Relaxed structures: amorphous Si70Zn24Al6 oxide

A learned potential made each cell by melting and quenching, and DFT then relaxed it at 0 K.

A cell of the glass, with its volume free (Al2O64Si26Zn9), relaxed in r2SCAN+rVV10:
101
Lattice="11.2908 0 0 0 11.2908 0 0 0 11.2908" pbc="T T T"
O 11.09 1.669 0.248
Si 3.712 8.268 0.222
O 7.61 8.464 0.331
Zn 2.524 11.045 0.468
Zn 0.393 8.515 0.574
O 2.306 1.969 0.657
O 9.321 11.177 0.762
Si 3.481 3.047 1.046
O 0.716 10.602 1.009
Si 10.769 0.303 1.255
O 10.002 8.461 1.416
O 4.761 2.199 1.547
Si 7.269 5.288 1.479
O 1.328 7.124 1.5
O 5.431 10.867 1.607
O 5.668 5.498 1.684
Si 8.524 8.103 1.738
O 3.772 7.944 1.804
O 8.204 6.492 1.9
O 7.766 3.938 2.186
Si 5.501 0.996 2.349
O 2.876 3.916 2.328
O 7.054 1.428 2.515
Si 2.355 7.507 2.636
O 10.807 0.766 2.8
Zn 4.314 5.679 2.875
O 7.992 8.72 3.183
Si 7.455 2.797 3.28
O 1.879 8.82 3.473
O 1.674 1.953 3.592
O 2.907 6.412 3.705
O 4.775 1.009 3.813
Si 2.246 3.451 3.794
Si 0.515 0.923 4.051
O 8.75 2.577 4.17
O 6.165 3.216 4.211
O 1.084 4.351 4.444
Si 4.877 2.345 4.741
O 3.599 3.347 4.698
Si 8.617 8.926 4.695
O 1.24 10.947 4.714
Si 1.696 9.41 4.942
O 9.36 10.323 4.88
O 9.603 7.635 5.002
O 10.908 1.515 5.283
Si 9.594 2.481 5.527
O 3.068 9.281 5.795
O 10.118 3.959 5.87
Si 0.349 4.568 5.904
O 0.589 8.677 5.851
O 7.531 8.829 5.953
O 0.146 6.136 6.229
Si 10.737 7.579 6.152
O 5.032 1.834 6.257
Zn 9.968 11.151 6.422
O 8.833 1.655 6.683
O 6.277 6.721 6.815
O 1.186 3.761 6.982
O 5.375 4.237 7.129
Si 6.605 8.299 7.142
O 5.3 9.241 7.112
Si 3.705 9.206 7.27
Si 4.973 2.729 7.613
O 10.073 8.02 7.596
Si 6.119 5.481 7.825
O 10.808 10.573 7.984
O 3.331 7.832 8.104
Zn 7.712 1.717 8.194
O 3.136 10.423 8.164
O 3.464 2.629 8.265
Al 2.041 3.762 8.46
O 7.498 5.013 8.522
O 5.974 2.086 8.675
O 2.563 5.377 8.713
O 7.04 8.316 8.738
Si 10.428 9.187 8.682
O 5.125 5.979 9.035
Si 3.54 6.545 9.047
Zn 3.574 0.811 9.07
Zn 1.67 9.933 9.331
O 8.925 1.159 9.539
O 9.055 9.506 9.668
O 1.024 3.118 9.753
O 0.251 8.743 9.752
O 1.685 0.573 9.904
Si 8.351 5.3 9.891
O 8.794 6.854 9.95
O 9.587 4.366 10.085
Si 8.001 8.254 10.056
Zn 9.916 2.6 10.173
O 6.825 10.915 10.536
Al 8.528 11.099 10.543
Si 1.217 1.876 10.723
O 3.618 6.87 10.662
O 4.217 0.21 10.775
Zn 5.09 5.283 11.017
O 3.819 3.937 11.082
O 7.207 5.104 11.106
O 5.08 9.009 11.055
O 2.493 9.204 11.068
Si 5.458 10.579 11.269

A cell of the glass, with its volume free (Al2O64Si26Zn9), relaxed in r2SCAN+rVV10:
101
Lattice="11.3057 0 0 0 11.3057 0 0 0 11.3057" pbc="T T T"
O 3.543 1.971 0.086
Zn 10.973 9.357 0.324
Si 2.369 5.806 0.441
O 6.248 6.741 0.426
Si 2.235 2.781 0.46
Al 4.872 1.078 0.709
O 10.354 1.372 0.743
O 0.849 10.745 0.669
O 10.393 4.959 0.774
O 6.141 2.268 0.956
O 2.52 4.3 1.008
Zn 8.704 0.198 1.15
Si 0.424 0.77 1.438
O 5.738 8.997 1.642
O 1.524 1.964 1.746
O 8.278 3.807 1.712
O 2.196 6.821 1.705
Si 6.037 7.42 1.866
O 4.517 0.034 2.069
Si 7.106 2.758 2.071
O 9.552 10.058 2.126
Si 9.761 4.396 2.163
O 7.916 1.35 2.617
O 4.724 6.749 2.565
Si 4.72 9.863 2.593
O 7.323 7.186 2.798
Si 3.237 7.359 2.826
O 3.337 8.98 2.769
O 10.597 3.321 2.947
O 0.083 0.413 3.009
O 9.529 5.755 3.057
O 6.271 3.251 3.37
Si 10.302 10.6 3.461
Zn 0.893 2.756 3.724
Si 8.264 6.367 3.816
O 5.435 9.743 4.057
Si 8.105 1.177 4.258
O 2.748 6.837 4.275
O 9.299 0.129 4.484
O 7.457 5.21 4.583
O 11.008 9.637 4.569
Si 7.025 3.694 4.738
O 1.496 4.366 4.752
O 6.791 0.518 4.888
O 8.287 2.651 4.89
O 8.705 7.339 5.035
O 1.452 1.449 5.186
Si 2.441 5.57 5.266
Si 6.231 10.369 5.28
Zn 0.929 10.897 5.566
O 7.498 9.423 5.766
O 3.878 5.073 5.86
O 6.059 3.505 5.971
Zn 9.775 9.573 6.144
O 3.675 2.547 6.303
Si 7.866 7.887 6.317
O 1.513 6.297 6.421
Si 2.146 2.1 6.507
Zn 0.217 4.768 6.483
O 5.233 10.527 6.514
Si 4.619 3.83 6.587
Zn 2.386 7.985 6.634
O 2.305 9.888 6.584
O 6.587 7.05 6.778
O 1.223 3.225 7.239
O 9.844 4.697 7.243
O 10.898 10.676 7.17
O 4.03 7.618 7.359
O 9.023 8.196 7.416
O 2.194 0.947 7.679
Si 5.476 7.507 7.923
Si 2.558 10.692 8.002
O 4.979 4.055 8.145
Si 5.507 10.379 8.105
O 6.741 0.045 8.477
O 6.072 8.923 8.472
Si 9.263 4.544 8.714
O 7.633 4.631 8.712
O 4.006 10.598 8.695
Si 11.146 10.678 8.781
Zn 0.789 2.493 8.903
O 1.4 10.216 9.032
Si 6.248 3.893 9.174
O 5.65 6.558 9.195
O 10.914 0.904 9.27
Zn 9.591 7.927 9.255
O 6.601 2.359 9.393
O 9.754 3.253 9.556
O 9.886 5.876 9.595
O 10.221 9.699 9.675
Si 6.826 0.854 9.89
Al 9.859 1.746 10.392
O 8.322 0.816 10.608
O 5.707 4.47 10.59
O 1.106 2.845 10.651
Si 5.283 6.021 10.653
O 5.755 0.149 10.83
O 1.077 6.003 10.771
Si 10.771 6.088 11.017
O 3.713 6.237 10.955
O 10.323 7.621 11.282

A cell of the glass, with its volume free (Al2O64Si26Zn9), relaxed in r2SCAN+rVV10:
101
Lattice="11.4488 0 0 0 11.4488 0 0 0 11.4488" pbc="T T T"
O 3.764 8.155 0.002
O 9.806 0.521 0.338
O 3.602 4.292 0.286
O 2.401 1.973 0.568
Si 8.948 10.634 0.646
Si 7.059 6.594 0.737
O 8.441 7.417 0.655
Si 9.958 7.969 0.752
O 6.587 2.782 1.051
O 10.909 4.493 1.348
O 9.885 9.494 1.29
O 5.894 7.527 1.383
Si 4.262 7.733 1.502
O 7.315 5.294 1.637
Zn 6.661 1.095 1.661
O 10.867 7.088 1.739
O 7.772 10.988 1.704
Al 3.711 4.701 1.958
O 3.562 6.418 2.066
Si 2.491 1.949 2.192
Si 6.725 3.889 2.183
Si 10.856 5.638 2.478
O 3.92 9.004 2.473
O 3.939 1.249 2.552
O 2.579 3.537 2.73
O 1.32 1.096 2.836
O 5.228 4.235 2.805
O 9.491 5.663 3.427
O 6.183 0.479 3.476
O 7.645 3.457 3.451
O 0.587 5.539 3.57
Zn 7.687 10.772 3.603
Si 4.652 0.699 3.895
Si 3.409 9.283 3.984
O 1.81 9.246 4.222
Zn 0.619 1.65 4.412
Al 8.451 4.624 4.443
O 3.98 10.76 4.439
Zn 1.916 4.371 4.514
O 10.648 2.743 4.82
Zn 5.237 4.21 4.76
O 3.967 8.098 4.923
O 4.612 1.911 5.037
O 3.658 5.351 4.987
Zn 10.747 6.27 4.983
O 8.475 10.173 5.07
O 11.146 10.177 5.244
O 6.961 5.092 5.392
O 2.108 2.531 5.451
Si 0.881 9.108 5.556
Si 3.904 6.747 5.817
O 0.263 7.621 5.837
O 9.519 4.8 5.858
Si 9.73 10.412 6.002
Si 10.717 3.701 6.096
Si 3.445 2.096 6.233
O 0.601 4.638 6.162
O 5.389 6.783 6.442
O 8.044 7.334 6.423
O 9.878 0.462 6.592
Si 6.869 6.215 6.593
O 1.69 9.502 6.921
O 2.839 6.818 7.021
O 4.101 3.322 7.13
Zn 1.049 6.13 7.144
O 3.379 0.843 7.183
O 9.636 9.361 7.242
O 10.504 2.89 7.478
Si 9.637 1.553 7.731
Si 8.726 8.115 7.693
Zn 3.021 10.642 7.714
O 8.047 1.938 7.784
O 6.955 5.735 8.139
Zn 2.148 8.142 8.313
O 9.651 7.049 8.469
O 7.541 8.675 8.649
Si 4.459 3.216 8.729
O 6.859 11.246 8.763
O 5.66 2.153 8.944
O 0.786 6.919 8.889
Si 7.062 1.401 8.963
O 3.388 9.367 9.115
O 10.082 0.973 9.182
O 4.901 4.67 9.231
O 4.925 7.268 9.226
Si 5.86 5.944 9.333
O 3.167 2.778 9.591
Si 10.784 6.867 9.608
Si 7.127 9.897 9.618
Si 4.462 8.583 10.06
O 10.533 5.452 10.334
O 7.857 1.607 10.373
O 5.749 9.516 10.37
Si 9.48 1.543 10.583
O 6.666 6.068 10.714
O 10.641 8.026 10.728
O 8.289 10.122 10.708
O 1.125 3.901 10.78
O 10.072 2.978 10.904
Si 2.599 3.259 11.038
Si 11.058 4.202 11.208

A cell of the glass, with its volume free (Al2O64Si26Zn9), relaxed in r2SCAN+rVV10:
101
Lattice="11.343 0 0 0 11.343 0 0 0 11.343" pbc="T T T"
O 7.95 0.029 0.072
Si 6.618 0.954 0.053
O 6.981 2.473 0.446
Si 8.335 3.331 0.366
Si 6.434 8.164 0.412
O 7.938 8.776 0.35
O 9.58 2.303 0.487
O 1.364 7.977 0.641
O 1.847 4.612 0.722
O 0.51 1.078 0.776
O 4.987 4.531 0.912
O 10.199 7.315 0.932
O 3.708 6.939 1.054
O 5.434 9.258 1.094
O 5.523 0.51 1.185
O 6.359 6.809 1.318
Si 4.939 5.993 1.536
O 8.384 4.327 1.634
Zn 8.709 10.309 1.581
Zn 9.209 6.085 1.753
Si 2.346 7.441 1.799
Zn 4.373 3.342 2.147
Si 5.542 10.517 2.117
Si 0.333 0.371 2.256
Si 1.519 4.676 2.296
O 10.37 10.806 2.344
O 0.004 4.186 2.695
O 1.689 6.232 2.683
O 1.798 11.087 2.727
O 7.021 10.439 2.846
O 2.676 8.59 2.873
O 2.541 3.63 2.959
O 4.674 5.837 3.138
O 4.332 10.546 3.194
O 0.408 1.628 3.356
Al 8.251 3.965 3.357
Si 2.798 10.041 3.52
O 4.507 2.193 3.673
O 8.696 5.669 3.655
Si 10.979 3.013 3.788
O 6.73 3.441 3.842
Zn 2.537 1.932 3.91
O 9.416 2.82 3.853
O 8.603 8.212 4.327
Zn 7.727 9.972 4.469
Si 5.477 2.994 4.722
Si 5.047 5.953 4.684
Si 8.106 6.727 4.731
O 6.51 6.624 4.789
O 0.55 8.567 5.091
O 2.562 10.128 5.134
O 0.264 3.395 5.224
O 4.915 4.458 5.318
O 4.088 6.952 5.486
Zn 10.123 8.765 5.485
O 2.403 1.957 5.829
O 8.737 10.255 5.993
O 5.673 2.15 6.072
Si 1.552 9.234 6.149
O 8.67 6.311 6.178
Si 1.318 3.042 6.389
Zn 3.922 1.496 6.946
O 2.007 4.422 6.853
Si 3.825 7.324 7.038
O 2.504 8.218 7.024
O 9.913 0.963 7.119
O 0.702 9.967 7.348
Si 8.809 11.159 7.334
O 10.142 8 7.407
Zn 5.86 3.492 7.499
Si 8.95 6.942 7.639
O 7.388 0.465 7.746
O 0.642 2.405 7.707
O 5.083 8.134 7.68
O 4.68 0.017 7.771
O 3.781 5.977 7.928
O 4.053 3.273 8.049
Si 3.053 4.543 8.098
O 7.228 4.5 8.06
Si 10.545 1.943 8.237
O 7.635 7.702 8.224
O 9.532 3.171 8.374
Al 10.899 9.227 8.443
Si 6.032 0.023 8.564
O 9.421 5.782 8.632
O 9.387 10.241 8.586
Si 8.6 4.396 8.84
Si 6.229 8.261 8.781
O 6.501 9.857 9.088
O 2.279 4.564 9.497
O 10.713 1.17 9.673
O 5.978 0.938 9.91
O 11.018 8.614 10.056
Zn 8.367 9.912 10.166
O 5.923 7.702 10.267
O 8.403 4.282 10.439
O 0.334 6.059 10.461
O 0.224 3.371 10.581
Si 1.159 4.689 10.617
Si 10.97 1.961 11.078
Si 0.015 7.5 11.185

A cell of the glass, with its volume free (Al2O64Si26Zn9), relaxed in r2SCAN+rVV10:
101
Lattice="11.3764 0 0 0 11.3764 0 0 0 11.3764" pbc="T T T"
O 1.121 9.085 0.099
O 10.44 2.368 0.401
O 4.752 9.367 0.443
Si 0.056 7.958 0.547
O 2.942 6.72 0.575
O 2.673 11.129 0.62
O 2.966 4.157 0.745
Si 1.178 10.577 0.725
O 9.033 0.245 0.824
O 5.628 2.816 0.765
Si 4.25 10.82 0.802
O 10.042 8.656 0.948
Si 8.47 8.375 1.132
Zn 4.705 7.761 1.267
O 5.667 6.198 1.84
Si 10.754 2.757 1.931
O 0.579 3.836 1.905
O 0.658 7.284 1.908
O 7.798 9.615 1.941
Zn 5.619 4.237 1.987
O 8.267 7.032 2.007
Zn 5.791 1.441 2.124
Si 2.126 4.093 2.15
Si 2.211 6.941 2.08
Si 8.486 11.067 2.234
O 0.753 10.499 2.296
O 4.667 11.251 2.36
O 9.415 3.397 2.526
Si 7.026 6.378 2.76
O 3.153 8.029 2.777
O 7.376 0.669 2.899
O 11.262 1.528 2.88
O 2.328 5.535 2.866
O 2.812 3.016 3.107
O 7.335 4.806 3.067
O 9.684 10.871 3.314
Si 11.238 11.344 3.351
O 5.376 2.836 3.517
Si 8.715 4.14 3.784
O 6.659 7.244 4.037
Zn 5.182 10.618 4.08
Si 3.944 3.004 4.27
O 9.574 5.377 4.289
Zn 7.238 1.679 4.62
Zn 2.982 8.245 4.686
O 0.454 11.096 4.825
O 8.305 3.104 4.918
O 4.791 8.914 4.875
O 3.99 4.387 5.115
O 3.511 1.751 5.169
Si 5.911 7.809 5.338
O 6.029 0.404 5.389
Al 10.14 5.865 5.83
O 1.578 8.818 5.844
O 2.711 6.581 5.907
O 10.748 7.499 6.005
O 5.258 6.538 6.12
O 7.011 8.62 6.143
Si 1.072 10.347 6.145
O 0.424 5.271 6.204
Si 3.946 5.582 6.216
Al 1.059 7.07 6.526
O 2.42 11.179 6.518
Si 3.028 1.29 6.665
Zn 1.179 3.818 6.886
Si 5.895 0.615 7.017
O 8.989 5.55 7.068
O 1.991 2.309 7.321
O 8.705 10.104 7.335
O 0.007 10.291 7.345
O 7.017 1.763 7.355
Zn 10.147 8.637 7.38
O 4.441 1.164 7.47
Si 7.26 9.432 7.525
O 3.773 4.819 7.664
O 6.138 10.586 7.756
O 0.998 7.071 8.287
Zn 9.988 11.152 8.322
O 6.13 4.085 8.409
Si 7.187 2.834 8.585
Si 9.139 5.063 8.578
O 8.628 3.514 8.705
O 7.097 8.307 8.668
Si 4.629 4.28 8.959
O 10.727 5.046 9.004
O 9.69 8.267 9.187
Si 0.483 6.12 9.466
O 8.281 6.035 9.569
Si 8.269 7.676 9.609
O 9.596 0.91 9.665
O 4.269 2.877 9.757
O 6.734 2.014 9.911
O 1.764 5.22 9.995
O 4.38 5.376 10.163
Si 5.332 2.065 10.719
O 11.32 6.815 10.824
Si 2.993 5.357 11.01
O 7.771 8.121 11.099
O 4.936 0.57 11.185
Si 10.117 0.9 11.158
O 0.156 0.104 11.268

A cell of the glass, with its volume free (Al2O64Si26Zn9), relaxed in r2SCAN+rVV10:
101
Lattice="11.1516 0 0 0 11.1516 0 0 0 11.1516" pbc="T T T"
Zn 9.377 5.992 0.047
O 6.764 8.574 0.045
O 10.74 2.327 0.144
Si 1.078 1.605 0.171
O 2.083 2.835 0.162
O 6.81 0.902 0.349
Zn 0.78 10.027 0.331
O 9.203 7.771 0.571
Si 8.244 9.033 0.641
O 4.232 1.36 0.825
O 4.827 4.109 0.785
O 6.691 6.002 0.893
Al 3.536 2.959 1.064
O 0.97 0.504 1.405
Si 5.58 0.79 1.401
O 0.566 6.878 1.5
Si 5.587 5.116 1.738
O 10.832 9.395 2.049
O 5.448 10.42 1.971
O 7.927 9.559 2.161
O 4.594 6.14 2.505
Si 10.983 7.859 2.54
O 6.112 1.65 2.682
O 3.073 3.252 2.707
O 6.455 4.32 2.872
Si 6.497 9.634 2.92
Zn 0.224 10.96 3.13
O 9.781 6.906 3.17
O 5.97 8.18 3.345
Si 6.154 2.929 3.62
Si 4.719 7.214 3.698
O 3.378 8.094 3.749
O 0.753 7.966 3.88
Si 3.261 2.96 4.24
O 6.699 10.471 4.325
O 7.586 2.655 4.457
O 1.79 10.201 4.479
O 10.271 0.349 4.617
O 2.606 1.533 4.642
O 4.872 3 4.592
Si 10.063 6.136 4.562
Si 2.063 8.551 4.576
O 9.078 4.852 4.677
O 0.376 5.467 4.74
O 4.18 10.593 5.026
Zn 7.839 0.819 5.06
O 5.037 6.427 5.084
O 2.564 4.093 5.176
Si 2.738 0.102 5.378
Si 8.16 3.837 5.479
Si 5.641 10.555 5.672
Si 1.177 4.555 5.806
O 9.725 7.179 5.762
O 6.829 4.566 5.931
O 2.186 8.029 6.063
O 6.079 0.872 6.234
O 0.283 3.27 6.225
Si 10.148 11.023 6.151
Si 5.683 5.642 6.315
O 10.723 9.56 6.541
O 8.569 10.914 6.473
O 8.882 2.935 6.626
O 5.913 9.365 6.677
O 2.375 0.118 6.91
Si 10.154 8.135 6.988
O 4.569 4.788 7.099
O 10.687 1.002 7.22
Si 10.379 2.574 7.197
O 1.33 5.376 7.201
O 6.519 6.673 7.273
Al 1.797 7.116 7.436
Zn 7.421 9.895 7.666
O 0.104 7.455 7.92
O 8.684 8.194 7.853
O 8.879 5.477 7.959
Zn 5.794 1.403 8.051
Si 7.89 6.752 8.096
O 3.928 2.266 8.22
Si 4.54 3.77 8.385
Zn 2.381 1.016 8.53
Zn 10.86 5.464 8.492
O 3.012 7.057 8.604
O 10.49 3.215 8.719
O 6.118 3.354 8.692
O 6.85 0.024 9.014
Zn 7.608 4.306 9.193
O 3.802 4.646 9.503
O 7.446 6.552 9.675
O 8.681 1.662 9.803
Si 3.528 6.215 9.845
O 1.299 0.64 10.018
Si 9.743 2.826 10.184
Si 7.753 0.412 10.305
O 11.116 5.961 10.316
O 4.905 6.923 10.325
O 8.899 4.163 10.606
O 1.067 8.476 10.571
O 8.671 10.311 10.835
Si 6.383 7.056 10.85
O 2.479 6.243 11.059
Si 1.026 6.968 11.097
